Relaxed crystal structures

AgMnTeO6 (P-31c), relaxed in r2SCAN:
{"group": "P-31c", "cell": {"a": 5.056, "c": 9.537}, "sites": [["Ag", "2b", 0, 0, 0], ["Mn", "2c", "1/3", "2/3", 0.25], ["Te", "2d", "2/3", "1/3", 0.25], ["O", "12i", 0.0061, 0.3739, 0.14]]}

TlSbTeO6 (P-31c), relaxed in r2SCAN:
{"group": "P-31c", "cell": {"a": 5.261, "c": 12.556}, "sites": [["Tl", "2b", 0, 0, 0], ["Sb", "2c", "1/3", "2/3", 0.25], ["Te", "2d", "2/3", "1/3", 0.25], ["O", "12i", -0.0082, 0.3796, 0.1624]]}

RbSbTeO6 (P-31c), relaxed in r2SCAN:
{"group": "P-31c", "cell": {"a": 5.255, "c": 12.76}, "sites": [["Rb", "2b", 0, 0, 0], ["Sb", "2c", "1/3", "2/3", 0.25], ["Te", "2d", "2/3", "1/3", 0.25], ["O", "12i", -0.0083, 0.3803, 0.1636]]}

LiRuTeO6 (P-31c), relaxed in r2SCAN:
{"group": "P-31c", "cell": {"a": 5.126, "c": 9.281}, "sites": [["Li", "2b", 0, 0, 0], ["Ru", "2c", "1/3", "2/3", 0.25], ["Te", "2d", "2/3", "1/3", 0.25], ["O", "12i", -0.0019, 0.3615, 0.1368]]}

LiTaTeO6 (P-31c), relaxed in r2SCAN:
{"group": "P-31c", "cell": {"a": 5.221, "c": 9.432}, "sites": [["Li", "2b", 0, 0, 0], ["Ta", "2c", "1/3", "2/3", 0.25], ["Te", "2d", "2/3", "1/3", 0.25], ["O", "12i", -0.0096, 0.365, 0.1378]]}

LiIrTeO6 (P-31c), relaxed in r2SCAN:
{"group": "P-31c", "cell": {"a": 5.154, "c": 9.165}, "sites": [["Li", "2b", 0, 0, 0], ["Ir", "2c", "1/3", "2/3", 0.25], ["Te", "2d", "2/3", "1/3", 0.25], ["O", "12i", -0.0006, 0.3581, 0.1363]]}

LiAsTeO6 (R3), relaxed in r2SCAN:
{"group": "R3", "cell": {"a": 4.974, "c": 14.672}, "sites": [["Li", "3a", 0, 0, 0.36], ["As", "3a", 0, 0, 0.164], ["Te", "3a", 0, 0, 0.837], ["O", "9b", 0.3136, 0.036, 0.239], ["O", "9b", 0.6572, 0.9599, 0.7619]]}

LiAsTeO6 (R3), relaxed in r2SCAN:
{"group": "R3", "cell": {"a": 4.899, "c": 12.878}, "sites": [["Li", "3a", 0, 0, 0], ["As", "3a", 0, 0, 0.2863], ["Te", "3a", 0, 0, 0.7873], ["O", "9b", 0.0004, 0.3788, 0.5456], ["O", "9b", 0.0321, 0.7126, 0.3724]]}

LiAsTeO6 (P312), relaxed in r2SCAN:
{"group": "P312", "cell": {"a": 4.957, "c": 4.73}, "sites": [["Li", "1a", 0, 0, 0], ["As", "1d", "1/3", "2/3", 0.5], ["Te", "1f", "2/3", "1/3", 0.5], ["O", "6l", 0.0133, 0.3743, 0.2796]]}
